Relaxed structures from a DFT study of Ta on Al's site in AlN (P63mc)

They can include metastable forms, forms that only their symmetry keeps from distorting, and reference structures, such as a clean host or a free molecule. Many lattices were held, and may come from another functional. Learned potentials proposed many of the starting structures, and made any amorphous part.

A supercell with the defect (79 Al, 80 N and 1 Ta atoms, charge +2), relaxed in r2SCAN:
160
Lattice="-12.4285 0 0 6.2142 -5.3817 9.9579 -1.5536 13.4542 0" pbc="T T T"
Al -12.481 1.826 0.032
Al -9.269 1.825 0.031
Al -6.203 1.799 0.007
Al -3.118 1.8 0.007
Al -10.876 4.494 0.01
Al -7.757 4.492 0.007
Al -4.66 4.485 0.003
Al -1.564 4.495 0.008
Al -12.429 7.173 0.002
Al -9.322 7.173 0.002
Al -6.213 7.177 0.011
Al -3.107 7.173 0.003
Al -10.874 9.852 0.004
Al -7.767 9.865 0.009
Al -4.662 9.866 0.01
Al -1.555 9.853 0.005
Al -12.429 12.497 0.03
Al -9.316 12.554 0.008
Al -6.214 12.559 0.001
Al -3.113 12.555 0.008
N -10.875 -0.891 1.897
N -7.773 -0.893 1.898
N -4.66 -0.892 1.899
N -1.548 -0.893 1.899
N -9.327 1.791 1.897
N -6.217 1.792 1.9
N -3.104 1.792 1.899
N 0.005 1.793 1.898
N -10.876 4.481 1.899
N -7.771 4.478 1.9
N -4.659 4.478 1.901
N -1.55 4.481 1.9
N -9.326 7.172 1.901
N -6.215 7.175 1.926
N -3.103 7.172 1.902
N 0.001 7.174 1.899
N -10.878 9.871 1.898
N -7.768 9.867 1.923
N -4.66 9.867 1.924
N -1.55 9.871 1.899
Al -10.876 0.898 2.506
Al -7.766 0.898 2.497
Al -4.66 0.902 2.491
Al -1.555 0.898 2.498
Al -9.326 3.591 2.499
Al -6.214 3.586 2.491
Al -3.104 3.585 2.492
Al 0.001 3.593 2.501
Al -10.88 6.276 2.491
Al -7.779 6.269 2.48
Al -4.649 6.268 2.479
Al -1.549 6.275 2.491
Al -9.333 8.963 2.478
Al -6.214 8.969 2.485
Al -3.095 8.963 2.479
Al 0 8.966 2.487
Al -10.873 11.66 2.495
Al -7.769 11.674 2.479
Al -4.659 11.674 2.48
Al -1.556 11.66 2.496
N -9.324 -1.791 4.389
N -6.218 -1.778 4.385
N -3.103 -1.778 4.386
N 0.002 -1.792 4.39
N -7.772 0.903 4.39
N -4.659 0.901 4.391
N -1.549 0.902 4.391
N 1.552 0.898 4.393
N -9.327 3.584 4.391
N -6.215 3.587 4.39
N -3.102 3.584 4.39
N 0.001 3.587 4.393
N -7.779 6.268 4.388
N -4.65 6.268 4.388
N -1.551 6.275 4.392
N 1.551 6.275 4.392
N -9.334 8.965 4.385
N -3.095 8.965 4.386
N 0 8.966 4.386
N -6.214 8.97 4.45
Al -6.214 7.13 4.889
Al -7.806 9.889 4.889
Al -4.622 9.889 4.889
Al -7.78 -0.884 4.974
Al -4.661 -0.884 4.969
Al -1.541 -0.883 4.975
Al 1.553 -0.892 4.985
Al -9.326 1.795 4.986
Al -6.216 1.794 4.978
Al -3.103 1.795 4.98
Al 0.002 1.798 4.988
Al -7.773 4.467 4.974
Al -4.655 4.467 4.972
Al -1.551 4.481 4.982
Al 1.55 4.482 4.984
Al -9.332 7.168 4.969
Al -3.096 7.168 4.968
Al 0 7.173 4.977
Al -1.541 9.871 4.97
Al 1.541 9.871 4.97
N -6.274 -3.553 6.849
N -3.046 -3.553 6.85
N 0.012 -3.579 6.871
N 3.095 -3.579 6.871
N -7.781 -0.886 6.873
N -4.66 -0.903 6.875
N -1.539 -0.884 6.876
N 1.553 -0.892 6.881
N -6.216 1.787 6.877
N -3.103 1.786 6.881
N 0.004 1.8 6.886
N 3.101 1.793 6.883
N -7.772 4.464 6.876
N -4.656 4.463 6.875
N -1.553 4.482 6.884
N 1.553 4.485 6.885
N -6.214 7.105 6.85
N -9.319 7.177 6.878
N -3.109 7.176 6.878
N 0 7.179 6.881
Ta -6.214 8.969 7.396
Al 0.01 -1.785 7.472
Al 3.098 -1.784 7.472
Al -6.238 -1.714 7.479
Al -3.083 -1.714 7.479
Al -7.777 0.909 7.471
Al -4.66 0.909 7.469
Al -1.542 0.911 7.476
Al 1.551 0.9 7.478
Al -6.215 3.573 7.47
Al -3.096 3.574 7.473
Al 0.002 3.588 7.479
Al 3.095 3.576 7.475
Al -7.824 6.217 7.478
Al -4.605 6.216 7.477
Al -1.541 6.268 7.472
Al 1.541 6.27 7.473
Al -3.03 8.95 7.478
Al 0 8.97 7.468
Al 3.03 8.951 7.478
N -4.661 -4.484 9.347
N -1.554 -4.484 9.361
N 1.554 -4.485 9.365
N 4.662 -4.484 9.361
N -6.214 -1.793 9.361
N -3.107 -1.794 9.361
N -0.001 -1.796 9.369
N 3.109 -1.795 9.368
N -4.661 0.894 9.366
N -1.551 0.898 9.377
N 1.551 0.897 9.379
N 4.661 0.898 9.368
N -6.214 3.588 9.367
N -3.105 3.588 9.374
N 0 3.59 9.384
N 3.104 3.589 9.376
N -7.767 6.279 9.361
N -4.662 6.279 9.36
N -1.556 6.279 9.373
N 1.555 6.279 9.373
